Relaxed structures: Ba2Ag5LaSe5S

Biaxial strain was applied to Ba2Ag5LaSe5S in the (010) plane. Positive strain is tensile. Indices refer to the conventional cell of the ordered crystal (Cm). The atoms and the rest of the lattice relaxed, so that the only stress is the imposed one.

Ba2Ag5LaSe5S (Cm), -1% biaxial strain in the (010) plane, relaxed in r2SCAN:
{"group": "Cm", "cell": {"a": 14.27, "b": 4.434, "c": 11.468, "beta": 93.89}, "sites": [["Ag", "2a", 0.0242, 0, 0.256], ["Ag", "2a", 0.1356, 0.5, 0.9705], ["Ag", "2a", 0.3637, 0, 0.0297], ["Ag", "2a", 0.4773, 0.5, 0.7476], ["Ag", "2a", 0.4993, 0.5, 0.0016], ["Ba", "2a", 0.2481, 0.5, 0.2933], ["Ba", "2a", 0.2496, 0, 0.7054], ["La", "2a", 0.0048, 0.5, 0.4982], ["S", "2a", 0.1309, 0, 0.4491], ["Se", "2a", 0.0838, 0.5, 0.7453], ["Se", "2a", 0.1623, 0, 0.1003], ["Se", "2a", 0.3372, 0.5, 0.9001], ["Se", "2a", 0.366, 0.5, 0.5485], ["Se", "2a", 0.4171, 0, 0.2544]]}

Ba2Ag5LaSe5S (Cm), -1% biaxial strain in the (010) plane, relaxed in PBEsol:
{"group": "Cm", "cell": {"a": 13.959, "b": 4.387, "c": 11.226, "beta": 93.03}, "sites": [["Ag", "2a", 0.0264, 0, 0.2603], ["Ag", "2a", 0.134, 0.5, 0.9725], ["Ag", "2a", 0.3649, 0, 0.028], ["Ag", "2a", 0.4753, 0.5, 0.7434], ["Ag", "2a", 0.4991, 0.5, 0.0018], ["Ba", "2a", 0.2479, 0, 0.7075], ["Ba", "2a", 0.2497, 0.5, 0.2907], ["La", "2a", 0.0052, 0.5, 0.4984], ["S", "2a", 0.1333, 0, 0.4501], ["Se", "2a", 0.0811, 0.5, 0.7478], ["Se", "2a", 0.1645, 0, 0.0993], ["Se", "2a", 0.3349, 0.5, 0.9008], ["Se", "2a", 0.3637, 0.5, 0.5471], ["Se", "2a", 0.4198, 0, 0.2523]]}

Ba2Ag5LaSe5S (Cm), -0.5% biaxial strain in the (010) plane, relaxed in r2SCAN:
{"group": "Cm", "cell": {"a": 14.342, "b": 4.415, "c": 11.526, "beta": 93.89}, "sites": [["Ag", "2a", 0.0243, 0, 0.2555], ["Ag", "2a", 0.1362, 0.5, 0.969], ["Ag", "2a", 0.3632, 0, 0.0312], ["Ag", "2a", 0.4771, 0.5, 0.7479], ["Ag", "2a", 0.4994, 0.5, 0.0015], ["Ba", "2a", 0.248, 0.5, 0.2939], ["Ba", "2a", 0.2498, 0, 0.7052], ["La", "2a", 0.0048, 0.5, 0.4981], ["S", "2a", 0.1305, 0, 0.4486], ["Se", "2a", 0.0842, 0.5, 0.7447], ["Se", "2a", 0.1616, 0, 0.1004], ["Se", "2a", 0.338, 0.5, 0.9001], ["Se", "2a", 0.3663, 0.5, 0.549], ["Se", "2a", 0.4166, 0, 0.2551]]}

Ba2Ag5LaSe5S (Cm), -0.5% biaxial strain in the (010) plane, relaxed in PBEsol:
{"group": "Cm", "cell": {"a": 14.03, "b": 4.368, "c": 11.283, "beta": 93.03}, "sites": [["Ag", "2a", 0.0267, 0, 0.2598], ["Ag", "2a", 0.1348, 0.5, 0.971], ["Ag", "2a", 0.3643, 0, 0.0296], ["Ag", "2a", 0.475, 0.5, 0.7436], ["Ag", "2a", 0.4993, 0.5, 0.0017], ["Ba", "2a", 0.248, 0, 0.7074], ["Ba", "2a", 0.2496, 0.5, 0.2913], ["La", "2a", 0.0051, 0.5, 0.4983], ["S", "2a", 0.1329, 0, 0.4495], ["Se", "2a", 0.0814, 0.5, 0.7472], ["Se", "2a", 0.1638, 0, 0.0993], ["Se", "2a", 0.3358, 0.5, 0.9009], ["Se", "2a", 0.3639, 0.5, 0.5476], ["Se", "2a", 0.4194, 0, 0.2529]]}

Ba2Ag5LaSe5S (Cm), +0.5% biaxial strain in the (010) plane, relaxed in r2SCAN:
{"group": "Cm", "cell": {"a": 14.487, "b": 4.38, "c": 11.642, "beta": 93.89}, "sites": [["Ag", "2a", 0.0246, 0, 0.2543], ["Ag", "2a", 0.137, 0.5, 0.9663], ["Ag", "2a", 0.3627, 0, 0.034], ["Ag", "2a", 0.4767, 0.5, 0.7487], ["Ag", "2a", 0.4996, 0.5, 0.0013], ["Ba", "2a", 0.2476, 0.5, 0.2948], ["Ba", "2a", 0.2502, 0, 0.705], ["La", "2a", 0.0047, 0.5, 0.498], ["S", "2a", 0.1297, 0, 0.4473], ["Se", "2a", 0.085, 0.5, 0.7434], ["Se", "2a", 0.1603, 0, 0.1003], ["Se", "2a", 0.3395, 0.5, 0.9003], ["Se", "2a", 0.3668, 0.5, 0.5499], ["Se", "2a", 0.4157, 0, 0.2563]]}

Ba2Ag5LaSe5S (Cm), +0.5% biaxial strain in the (010) plane, relaxed in PBEsol:
{"group": "Cm", "cell": {"a": 14.171, "b": 4.332, "c": 11.396, "beta": 93.03}, "sites": [["Ag", "2a", 0.0271, 0, 0.259], ["Ag", "2a", 0.1361, 0.5, 0.9679], ["Ag", "2a", 0.3633, 0, 0.0326], ["Ag", "2a", 0.4744, 0.5, 0.7442], ["Ag", "2a", 0.4995, 0.5, 0.0015], ["Ba", "2a", 0.2483, 0, 0.7072], ["Ba", "2a", 0.2494, 0.5, 0.2923], ["La", "2a", 0.0049, 0.5, 0.4982], ["S", "2a", 0.1322, 0, 0.4483], ["Se", "2a", 0.082, 0.5, 0.7459], ["Se", "2a", 0.1625, 0, 0.0993], ["Se", "2a", 0.3374, 0.5, 0.9011], ["Se", "2a", 0.3643, 0.5, 0.5485], ["Se", "2a", 0.4187, 0, 0.2541]]}

Ba2Ag5LaSe5S (Cm), +1% biaxial strain in the (010) plane, relaxed in r2SCAN:
{"group": "Cm", "cell": {"a": 14.559, "b": 4.364, "c": 11.7, "beta": 93.89}, "sites": [["Ag", "2a", 0.0246, 0, 0.2537], ["Ag", "2a", 0.1373, 0.5, 0.965], ["Ag", "2a", 0.3625, 0, 0.0353], ["Ag", "2a", 0.4765, 0.5, 0.7492], ["Ag", "2a", 0.4996, 0.5, 0.0013], ["Ba", "2a", 0.2474, 0.5, 0.2953], ["Ba", "2a", 0.2504, 0, 0.705], ["La", "2a", 0.0046, 0.5, 0.4979], ["S", "2a", 0.1293, 0, 0.4466], ["Se", "2a", 0.0854, 0.5, 0.7427], ["Se", "2a", 0.1597, 0, 0.1002], ["Se", "2a", 0.3402, 0.5, 0.9004], ["Se", "2a", 0.3671, 0.5, 0.5504], ["Se", "2a", 0.4152, 0, 0.2569]]}

Ba2Ag5LaSe5S (Cm), +1% biaxial strain in the (010) plane, relaxed in PBEsol:
{"group": "Cm", "cell": {"a": 14.241, "b": 4.315, "c": 11.453, "beta": 93.03}, "sites": [["Ag", "2a", 0.0273, 0, 0.2586], ["Ag", "2a", 0.1366, 0.5, 0.9665], ["Ag", "2a", 0.363, 0, 0.034], ["Ag", "2a", 0.4741, 0.5, 0.7444], ["Ag", "2a", 0.4995, 0.5, 0.0014], ["Ba", "2a", 0.2484, 0, 0.7071], ["Ba", "2a", 0.2492, 0.5, 0.2927], ["La", "2a", 0.0049, 0.5, 0.4981], ["S", "2a", 0.1318, 0, 0.4476], ["Se", "2a", 0.0824, 0.5, 0.7453], ["Se", "2a", 0.1618, 0, 0.0992], ["Se", "2a", 0.3381, 0.5, 0.9012], ["Se", "2a", 0.3646, 0.5, 0.549], ["Se", "2a", 0.4183, 0, 0.2547]]}

Ba2Ag5LaSe5S (Cm), +1% biaxial strain in the (010) plane, other dimensions held, relaxed in r2SCAN:
{"group": "Cm", "cell": {"a": 14.559, "b": 4.398, "c": 11.7, "beta": 93.89}, "sites": [["Ag", "2a", 0.024, 0, 0.2538], ["Ag", "2a", 0.1368, 0.5, 0.966], ["Ag", "2a", 0.3631, 0, 0.0342], ["Ag", "2a", 0.4772, 0.5, 0.7492], ["Ag", "2a", 0.4996, 0.5, 0.0013], ["Ba", "2a", 0.2475, 0.5, 0.295], ["Ba", "2a", 0.2504, 0, 0.7051], ["La", "2a", 0.0046, 0.5, 0.4979], ["S", "2a", 0.1288, 0, 0.4467], ["Se", "2a", 0.0854, 0.5, 0.7429], ["Se", "2a", 0.1596, 0, 0.1], ["Se", "2a", 0.3403, 0.5, 0.9007], ["Se", "2a", 0.3675, 0.5, 0.5505], ["Se", "2a", 0.4153, 0, 0.2567]]}

Ba2Ag5LaSe5S (Cm), +1% biaxial strain in the (010) plane, other dimensions held, relaxed in PBEsol:
{"group": "Cm", "cell": {"a": 14.241, "b": 4.35, "c": 11.453, "beta": 93.03}, "sites": [["Ag", "2a", 0.0266, 0, 0.2585], ["Ag", "2a", 0.136, 0.5, 0.9676], ["Ag", "2a", 0.3636, 0, 0.0328], ["Ag", "2a", 0.4749, 0.5, 0.7446], ["Ag", "2a", 0.4995, 0.5, 0.0015], ["Ba", "2a", 0.2484, 0, 0.7073], ["Ba", "2a", 0.2493, 0.5, 0.2924], ["La", "2a", 0.0048, 0.5, 0.4981], ["S", "2a", 0.1312, 0, 0.4476], ["Se", "2a", 0.0824, 0.5, 0.7456], ["Se", "2a", 0.1618, 0, 0.0989], ["Se", "2a", 0.3382, 0.5, 0.9016], ["Se", "2a", 0.365, 0.5, 0.5492], ["Se", "2a", 0.4183, 0, 0.2544]]}
